Relaxed structures from a DFT study of the ligand transfer O* + SiF4 → O-SiF3* + F*, which hands F to a top Hf atom (originally bonded to 5 O) on bare amorphous HfO2

They can include metastable forms and reference structures, such as a clean host or a free molecule. Learned potentials proposed many of the starting structures, and made any amorphous part.

A slab (F4H6Hf28O59Si), relaxed in r2SCAN+rVV10 with the first 49 atoms held:
98
Lattice="11.0452 0 0 -0.3012 10.8186 0 0 0 27.5" pbc="T T F"
H 3.936 6.808 6
O 4.147 7.473 6.655
H 0.503 1.544 7.021
H 2.618 3.776 7.005
O 1.034 0.885 7.479
O 1.971 3.436 7.627
H 6.892 8.544 7.691
O 1.544 9.102 7.869
O 9.528 8.735 8.066
Hf 3.057 7.979 8.209
H 4.377 10.627 8.22
O 2.018 6.307 8.3
O 4.565 9.685 8.312
O 6.901 8.257 8.61
Hf -0.088 9.996 8.559
O 10.165 4.413 8.75
Hf 2.333 1.742 8.914
O 4.261 1.958 8.916
Hf 1.026 4.792 8.981
H 6.879 6.044 8.958
O 9.872 0.572 9.287
O 6.962 5.309 9.578
O 7.571 2.533 9.751
Hf 8.725 8.243 9.782
O 1.72 0.124 9.932
Hf 5.617 9.168 10.042
O 1.548 3.061 10.13
Hf 8.717 4.309 10.109
O 3.958 7.954 10.117
Hf 5.618 2.347 10.356
O 9.403 6.454 10.389
O 10.53 9.066 10.431
O 5.564 0.263 10.567
Hf 8.797 1.012 10.78
O 7.66 9.826 10.836
O 0.983 5.385 10.872
O 5.046 4.194 10.951
O 6.887 7.56 10.973
O 9.74 2.813 11.215
Hf 6.206 5.764 11.69
O 1.466 8.172 11.661
Hf 0.733 10.249 11.7
Hf -0.152 6.857 11.828
Hf 0.517 3.438 11.92
O 7.726 4.499 11.956
O 4.279 2.079 12.061
O 6.846 1.814 12.203
Hf 3.387 7.977 12.179
O 5.192 9.052 12.168
O 9.971 0.2 12.28
O 4.157 6.137 12.327
O 1.019 1.503 12.387
O 10.312 5.05 12.61
O 2.822 10.191 12.579
Hf 5.156 0.312 12.67
Hf 3.975 3.968 12.721
Hf 7.381 8.71 12.75
O 9.413 8.08 12.816
O 2.005 4.171 13.17
O 6.752 6.887 13.42
O 5.735 4.42 13.64
O 6.676 10.448 13.565
Hf 7.422 3.109 13.652
O 0.465 9.919 13.717
O 0.485 6.843 13.948
Hf 10.783 1.058 14.032
O -0.036 3.135 14.223
O 3.032 8.095 14.238
O 8.78 1.682 14.371
O 3.778 2.952 14.507
O 4.439 0.332 14.571
Hf 10.367 5.153 14.602
O 8.376 4.701 14.686
Hf 2.289 10.122 14.712
Hf 10.237 8.545 14.786
O 7.934 8.668 14.919
O 1.607 1.238 15.133
Hf 1.937 3.349 15.054
O 6.28 2.437 15.217
Hf 7.536 6.509 15.215
Hf 7.711 10.783 15.231
O 9.717 10.458 15.415
O 3.356 5.24 15.488
Hf 2.043 6.855 15.477
O 9.539 6.775 15.646
Hf 5.049 4.134 15.773
O 0.95 8.595 15.834
O 0.896 5.008 15.863
O 6.239 5.659 16.336
Hf 5.036 1.021 16.406
O 3.241 10.121 16.567
O 6.788 0.189 16.688
O 4.447 2.776 17.1
F 3.032 7.689 17.14
F 5.119 8.534 17.874
Si 3.726 9.279 17.867
F 4.429 10.78 18.402
F 2.813 9.079 19.126

A slab (F4H6Hf28O59Si), relaxed in r2SCAN+rVV10 with the first 49 atoms held:
98
Lattice="11.0452 0 0 -0.3012 10.8186 0 0 0 27.5" pbc="T T F"
H 3.936 6.808 6
O 4.147 7.473 6.655
H 0.503 1.544 7.021
H 2.618 3.776 7.005
O 1.034 0.885 7.479
O 1.971 3.436 7.627
H 6.892 8.544 7.691
O 1.544 9.102 7.869
O 9.528 8.735 8.066
Hf 3.057 7.979 8.209
H 4.377 10.627 8.22
O 2.018 6.307 8.3
O 4.565 9.685 8.312
O 6.901 8.257 8.61
Hf -0.088 9.996 8.559
O 10.165 4.413 8.75
Hf 2.333 1.742 8.914
O 4.261 1.958 8.916
Hf 1.026 4.792 8.981
H 6.879 6.044 8.958
O 9.872 0.572 9.287
O 6.962 5.309 9.578
O 7.571 2.533 9.751
Hf 8.725 8.243 9.782
O 1.72 0.124 9.932
Hf 5.617 9.168 10.042
O 1.548 3.061 10.13
Hf 8.717 4.309 10.109
O 3.958 7.954 10.117
Hf 5.618 2.347 10.356
O 9.403 6.454 10.389
O 10.53 9.066 10.431
O 5.564 0.263 10.567
Hf 8.797 1.012 10.78
O 7.66 9.826 10.836
O 0.983 5.385 10.872
O 5.046 4.194 10.951
O 6.887 7.56 10.973
O 9.74 2.813 11.215
Hf 6.206 5.764 11.69
O 1.466 8.172 11.661
Hf 0.733 10.249 11.7
Hf -0.152 6.857 11.828
Hf 0.517 3.438 11.92
O 7.726 4.499 11.956
O 4.279 2.079 12.061
O 6.846 1.814 12.203
Hf 3.387 7.977 12.179
O 5.192 9.052 12.168
O 9.934 0.176 12.28
O 0.973 1.488 12.347
O 4.164 6.132 12.319
O 10.322 5.047 12.617
O 2.802 10.207 12.572
Hf 5.142 0.29 12.663
Hf 7.396 8.72 12.744
Hf 4.013 3.953 12.772
O 9.414 8.084 12.835
O 2.046 4.061 13.154
O 6.776 6.894 13.411
Hf 7.5 3.137 13.597
O 5.779 4.43 13.633
O 6.689 10.451 13.571
O 0.466 9.911 13.7
O 0.473 6.861 13.942
Hf 10.744 1.046 14
O -0.05 3.128 14.217
O 3.081 8.125 14.246
O 8.758 1.663 14.383
O 4.485 0.117 14.593
O 3.839 2.808 14.637
Hf 10.404 5.167 14.609
O 8.406 4.73 14.69
Hf 2.264 10.103 14.738
Hf 10.289 8.551 14.799
O 7.937 8.671 14.939
O 1.551 1.197 15.019
Hf 1.933 3.279 15.061
O 6.355 2.549 15.168
O 3.433 5.22 15.192
Hf 7.594 6.556 15.199
Hf 7.691 10.765 15.257
O 9.71 10.452 15.41
Hf 2.122 6.796 15.479
O 9.593 6.795 15.676
Hf 5.117 4.28 15.756
O 0.965 4.98 15.817
O 1.059 8.676 15.802
Hf 5.077 1.29 16.167
O 6.259 5.807 16.344
O 6.672 0.234 16.65
O 3.249 0.273 16.826
O 4.679 2.968 17.159
F 2.794 7.087 17.236
F 1.873 2.542 17.252
Si 2.181 1.011 17.747
F 0.773 0.334 17.799
F 2.682 1.206 19.213

A slab (F4H6Hf28O59Si), relaxed in r2SCAN+rVV10 with the first 49 atoms held:
98
Lattice="11.0452 0 0 -0.3012 10.8186 0 0 0 27.5" pbc="T T F"
H 3.936 6.808 6
O 4.147 7.473 6.655
H 0.503 1.544 7.021
H 2.618 3.776 7.005
O 1.034 0.885 7.479
O 1.971 3.436 7.627
H 6.892 8.544 7.691
O 1.544 9.102 7.869
O 9.528 8.735 8.066
Hf 3.057 7.979 8.209
H 4.377 10.627 8.22
O 2.018 6.307 8.3
O 4.565 9.685 8.312
O 6.901 8.257 8.61
Hf -0.088 9.996 8.559
O 10.165 4.413 8.75
Hf 2.333 1.742 8.914
O 4.261 1.958 8.916
Hf 1.026 4.792 8.981
H 6.879 6.044 8.958
O 9.872 0.572 9.287
O 6.962 5.309 9.578
O 7.571 2.533 9.751
Hf 8.725 8.243 9.782
O 1.72 0.124 9.932
Hf 5.617 9.168 10.042
O 1.548 3.061 10.13
Hf 8.717 4.309 10.109
O 3.958 7.954 10.117
Hf 5.618 2.347 10.356
O 9.403 6.454 10.389
O 10.53 9.066 10.431
O 5.564 0.263 10.567
Hf 8.797 1.012 10.78
O 7.66 9.826 10.836
O 0.983 5.385 10.872
O 5.046 4.194 10.951
O 6.887 7.56 10.973
O 9.74 2.813 11.215
Hf 6.206 5.764 11.69
O 1.466 8.172 11.661
Hf 0.733 10.249 11.7
Hf -0.152 6.857 11.828
Hf 0.517 3.438 11.92
O 7.726 4.499 11.956
O 4.279 2.079 12.061
O 6.846 1.814 12.203
Hf 3.387 7.977 12.179
O 5.192 9.052 12.168
O 9.944 0.195 12.291
O 4.168 6.138 12.314
O 0.997 1.492 12.378
O 10.316 5.046 12.614
O 2.81 10.186 12.559
Hf 5.139 0.295 12.65
Hf 4 3.965 12.747
Hf 7.389 8.719 12.747
O 9.415 8.09 12.83
O 2.029 4.093 13.148
O 6.775 6.891 13.414
Hf 7.467 3.133 13.618
O 5.771 4.434 13.625
O 6.674 10.448 13.577
O 0.469 9.935 13.718
O 0.469 6.844 13.941
Hf 10.759 1.048 14.031
O -0.048 3.123 14.203
O 3.072 8.13 14.258
O 8.749 1.665 14.395
O 4.439 0.262 14.543
O 3.832 2.863 14.546
Hf 10.397 5.152 14.606
O 8.4 4.718 14.688
Hf 2.284 10.074 14.75
Hf 10.273 8.554 14.797
O 7.929 8.668 14.941
Hf 1.951 3.281 15.024
O 1.583 1.234 15.131
O 6.315 2.559 15.226
O 3.426 5.271 15.171
Hf 7.583 6.546 15.205
Hf 7.675 10.769 15.26
O 9.7 10.453 15.426
Hf 2.083 6.794 15.479
Hf 5.071 4.285 15.735
O 9.583 6.784 15.666
O 0.96 4.945 15.828
O 1.015 8.646 15.8
Hf 5.01 1.27 16.203
O 6.252 5.779 16.346
O 6.642 0.243 16.637
O 3.187 10.433 16.707
O 4.418 2.97 17.065
F 2.689 7.092 17.267
Si 3.501 9.99 18.208
F 4.503 8.803 18.361
F 4.583 0.468 18.73
F 2.255 9.76 19.116

A slab (F4H6Hf28O59Si), relaxed in r2SCAN+rVV10 with the first 49 atoms held:
98
Lattice="11.0452 0 0 -0.3012 10.8186 0 0 0 27.5" pbc="T T F"
H 3.936 6.808 6
O 4.147 7.473 6.655
H 0.503 1.544 7.021
H 2.618 3.776 7.005
O 1.034 0.885 7.479
O 1.971 3.436 7.627
H 6.892 8.544 7.691
O 1.544 9.102 7.869
O 9.528 8.735 8.066
Hf 3.057 7.979 8.209
H 4.377 10.627 8.22
O 2.018 6.307 8.3
O 4.565 9.685 8.312
O 6.901 8.257 8.61
Hf -0.088 9.996 8.559
O 10.165 4.413 8.75
Hf 2.333 1.742 8.914
O 4.261 1.958 8.916
Hf 1.026 4.792 8.981
H 6.879 6.044 8.958
O 9.872 0.572 9.287
O 6.962 5.309 9.578
O 7.571 2.533 9.751
Hf 8.725 8.243 9.782
O 1.72 0.124 9.932
Hf 5.617 9.168 10.042
O 1.548 3.061 10.13
Hf 8.717 4.309 10.109
O 3.958 7.954 10.117
Hf 5.618 2.347 10.356
O 9.403 6.454 10.389
O 10.53 9.066 10.431
O 5.564 0.263 10.567
Hf 8.797 1.012 10.78
O 7.66 9.826 10.836
O 0.983 5.385 10.872
O 5.046 4.194 10.951
O 6.887 7.56 10.973
O 9.74 2.813 11.215
Hf 6.206 5.764 11.69
O 1.466 8.172 11.661
Hf 0.733 10.249 11.7
Hf -0.152 6.857 11.828
Hf 0.517 3.438 11.92
O 7.726 4.499 11.956
O 4.279 2.079 12.061
O 6.846 1.814 12.203
Hf 3.387 7.977 12.179
O 5.192 9.052 12.168
O 9.943 0.194 12.291
O 4.167 6.137 12.313
O 0.996 1.491 12.378
Hf 5.139 0.295 12.648
O 10.317 5.046 12.614
O 2.809 10.185 12.558
Hf 4.002 3.965 12.749
Hf 7.389 8.719 12.747
O 9.415 8.091 12.831
O 2.031 4.09 13.147
O 6.775 6.892 13.414
Hf 7.468 3.133 13.619
O 5.771 4.435 13.625
O 6.674 10.448 13.578
O 0.469 9.935 13.719
O 0.47 6.844 13.941
Hf 10.758 1.048 14.031
O -0.049 3.123 14.202
O 3.073 8.13 14.258
O 8.748 1.664 14.397
O 4.438 0.259 14.539
O 3.834 2.859 14.55
Hf 10.397 5.153 14.607
O 8.4 4.719 14.688
Hf 10.274 8.555 14.799
Hf 2.284 10.074 14.75
O 7.928 8.669 14.943
Hf 1.95 3.281 15.023
O 1.582 1.234 15.13
O 6.317 2.563 15.225
O 3.426 5.269 15.167
Hf 7.584 6.547 15.205
Hf 7.673 10.768 15.263
O 9.699 10.453 15.427
Hf 2.084 6.793 15.478
Hf 5.072 4.287 15.737
O 9.584 6.785 15.667
O 0.96 4.944 15.828
O 1.018 8.646 15.8
Hf 5.006 1.275 16.195
O 6.253 5.782 16.347
O 6.636 0.247 16.635
O 3.189 10.449 16.71
O 4.422 2.972 17.068
F 2.685 7.081 17.267
Si 3.49 9.983 18.209
F 4.497 8.798 18.343
F 4.557 0.448 18.775
F 2.23 9.722 19.089
